Relaxed structures: Fm-3m Al(110) on F-43m ScPtSb(110)

8 cells of Al(110) on 3 of ScPtSb(110), with [001] along [1-1-2]; the film is strained by −2.4% and −2.4% in the plane and +2.7% along its normal. The learned potential PET-MAD placed the film on the substrate, for up to three pairs of terminations. DFT then relaxed up to 6 Å on each side of the interface, with the rest of the substrate held and the rest of the film rigid, and the same atoms of each slab alone.

The interface (Al72Pt30Sb30Sc30), relaxed in r2SCAN+rVV10:
162
Lattice="4.482 6.3384 0 -8.9639 6.3384 0 0 0 48" pbc="T T F"
Sb -6.72 6.236 6.929
Sb -2.238 6.236 6.929
Sb 2.244 6.236 6.929
Sc -2.238 3.084 7.208
Sc -6.72 9.422 7.208
Sc -2.238 9.422 7.208
Pt 0.001 1.497 7.291
Pt -4.481 7.836 7.291
Pt 0.001 7.836 7.291
Sc -4.481 6.318 9.341
Sc 0.001 6.318 9.341
Sc -4.481 12.657 9.341
Sb -4.482 3.183 9.361
Sb 0 3.183 9.361
Pt -2.244 4.739 9.358
Pt 2.238 4.739 9.358
Sb -4.482 9.521 9.361
Pt -2.244 11.078 9.358
Pt 0 1.585 11.593
Sc -2.241 3.169 11.593
Sc 2.241 3.169 11.593
Sb -6.723 6.338 11.593
Sb -2.241 6.338 11.593
Sb 2.241 6.338 11.593
Pt -4.482 7.923 11.593
Pt 0 7.923 11.593
Sc -2.241 9.508 11.593
Sc 0 0 13.834
Sb -4.482 3.169 13.834
Sb 0 3.169 13.834
Pt -6.723 4.754 13.834
Pt -2.241 4.754 13.834
Pt 2.241 4.754 13.834
Sc -4.482 6.338 13.834
Sc 0 6.338 13.834
Sb -4.482 9.508 13.834
Pt 0 1.585 16.075
Sc -2.241 3.169 16.075
Sc 2.241 3.169 16.075
Sb -6.723 6.338 16.075
Sb -2.241 6.338 16.075
Sb 2.241 6.338 16.075
Pt -4.482 7.923 16.075
Pt 0 7.923 16.075
Sc -2.241 9.508 16.075
Sc 0 0 18.316
Sb -4.482 3.169 18.316
Sb 0 3.169 18.316
Pt -6.723 4.754 18.316
Pt -2.241 4.754 18.316
Pt 2.241 4.754 18.316
Sc -4.482 6.338 18.316
Sc 0 6.338 18.316
Sb -4.482 9.508 18.316
Pt 0 1.585 20.557
Sc -2.241 3.169 20.557
Sc 2.241 3.169 20.557
Sb -6.723 6.338 20.557
Sb -2.241 6.338 20.557
Sb 2.241 6.338 20.557
Pt -4.482 7.923 20.557
Pt 0 7.923 20.557
Sc -2.241 9.508 20.557
Sb -4.477 3.183 22.766
Sb -0.003 3.159 22.787
Pt 2.243 4.727 22.795
Pt -6.716 4.762 22.806
Pt -2.238 4.758 22.789
Sc -4.481 6.342 22.802
Sc 0.002 6.322 22.774
Sb -4.475 9.501 22.802
Sc -4.475 12.656 22.782
Pt 0.013 7.919 24.939
Pt -0.01 1.546 24.969
Sc -2.246 3.19 25.018
Sb 2.242 6.295 25.02
Sb -2.239 6.353 25.027
Pt -4.464 7.916 25.014
Sc -2.199 9.568 25.039
Sb -6.703 6.351 25.095
Sc -6.734 9.477 25.069
Sc 0.1 6.304 27.147
Sb -0.085 3.097 27.223
Sb -4.299 9.523 27.2
Sb -0.065 9.496 27.205
Pt -2.242 4.834 27.283
Sc 4.327 6.335 27.264
Pt 2.276 4.606 27.456
Pt -6.681 5.02 27.489
Sc -4.366 6.459 27.454
Al -1.533 6.242 29.407
Al -3.046 3.621 29.457
Al -0.891 1.849 29.587
Al -7.578 6.501 29.595
Al -5.693 9.82 29.609
Al -5.555 4.802 29.733
Al 1.1 5.117 29.651
Al -3.39 8.229 29.671
Al 1.235 7.476 30.87
Al 3.471 5.84 30.966
Al -5.542 7.381 31.029
Al -1.067 8.83 30.981
Al 1.205 2.62 31.078
Al -1.034 4.171 31.14
Al -3.408 5.752 31.144
Al -3.378 10.495 31.078
Al 1.212 5.065 32.442
Al -1.07 1.779 32.499
Al -3.318 3.373 32.491
Al -5.582 4.937 32.516
Al -7.783 6.556 32.489
Al -1.059 6.573 32.462
Al -3.323 8.143 32.531
Al -5.572 9.754 32.515
Al 1.164 2.621 33.925
Al -1.063 4.198 33.925
Al -3.297 5.762 33.949
Al 3.404 5.772 33.922
Al -5.558 7.349 33.937
Al 1.17 7.354 33.931
Al -1.07 8.934 33.933
Al -3.316 10.521 33.94
Al -1.069 1.81 35.39
Al -3.31 3.395 35.39
Al -5.551 4.979 35.39
Al 1.172 4.979 35.39
Al -7.792 6.564 35.39
Al -1.069 6.564 35.39
Al -3.31 8.149 35.39
Al -5.551 9.733 35.39
Al 1.174 2.6 36.853
Al -1.067 4.185 36.853
Al -3.308 5.769 36.853
Al 3.415 5.769 36.853
Al -5.548 7.354 36.853
Al 1.174 7.354 36.853
Al -1.067 8.939 36.853
Al -3.308 10.523 36.853
Al -1.062 1.808 38.269
Al -3.303 3.393 38.269
Al -5.544 4.977 38.269
Al 1.179 4.978 38.269
Al -7.785 6.562 38.269
Al -1.062 6.562 38.269
Al -3.303 8.147 38.269
Al -5.544 9.731 38.269
Al 1.18 2.599 39.744
Al -1.061 4.183 39.744
Al -3.302 5.768 39.744
Al 3.421 5.768 39.744
Al -5.543 7.352 39.744
Al 1.18 7.352 39.744
Al -1.061 8.937 39.744
Al -3.302 10.522 39.744
Al -1.059 1.806 41.131
Al -3.3 3.391 41.131
Al -5.54 4.975 41.131
Al 1.182 4.975 41.131
Al -7.782 6.56 41.131
Al -1.059 6.56 41.131
Al -3.3 8.145 41.131
Al -5.54 9.729 41.131

The strained slab of Fm-3m Al(110) alone (Al72), relaxed in r2SCAN+rVV10:
72
Lattice="4.482 6.3384 0 -8.9639 6.3384 0 0 0 25.6" pbc="T T F"
Al -1.068 1.819 7.167
Al -3.309 3.403 7.167
Al -5.55 4.988 7.167
Al 1.173 4.988 7.167
Al -7.791 6.572 7.167
Al -1.068 6.572 7.167
Al -3.309 8.157 7.167
Al -5.55 9.742 7.167
Al 1.173 2.611 8.481
Al -1.067 4.195 8.481
Al -3.308 5.78 8.481
Al 3.414 5.78 8.481
Al -5.549 7.364 8.481
Al 1.174 7.364 8.481
Al -1.067 8.949 8.481
Al -3.309 10.534 8.481
Al -1.067 1.818 9.937
Al -3.308 3.402 9.937
Al -5.549 4.987 9.937
Al 1.174 4.987 9.937
Al -7.79 6.572 9.937
Al -1.067 6.572 9.937
Al -3.308 8.156 9.937
Al -5.549 9.741 9.937
Al 1.174 2.61 11.348
Al -1.067 4.194 11.348
Al -3.307 5.779 11.348
Al 3.415 5.779 11.348
Al -5.548 7.363 11.348
Al 1.174 7.363 11.348
Al -1.066 8.948 11.348
Al -3.307 10.533 11.348
Al -1.066 1.817 12.797
Al -3.307 3.401 12.797
Al -5.548 4.986 12.797
Al 1.175 4.986 12.797
Al -7.789 6.571 12.797
Al -1.066 6.571 12.797
Al -3.307 8.155 12.797
Al -5.548 9.74 12.797
Al 1.177 2.607 14.26
Al -1.064 4.191 14.26
Al -3.305 5.776 14.26
Al 3.418 5.776 14.26
Al -5.546 7.361 14.26
Al 1.177 7.36 14.26
Al -1.064 8.945 14.26
Al -3.305 10.53 14.26
Al -1.059 1.815 15.676
Al -3.3 3.399 15.676
Al -5.542 4.984 15.676
Al 1.181 4.984 15.676
Al -7.782 6.569 15.676
Al -1.06 6.569 15.676
Al -3.3 8.153 15.676
Al -5.542 9.738 15.676
Al 1.183 2.605 17.151
Al -1.058 4.19 17.151
Al -3.299 5.774 17.151
Al 3.424 5.774 17.151
Al -5.54 7.359 17.151
Al 1.183 7.359 17.151
Al -1.058 8.943 17.151
Al -3.299 10.528 17.151
Al -1.056 1.813 18.538
Al -3.297 3.397 18.538
Al -5.538 4.982 18.538
Al 1.185 4.982 18.538
Al -7.779 6.566 18.538
Al -1.056 6.566 18.538
Al -3.297 8.151 18.538
Al -5.538 9.736 18.538
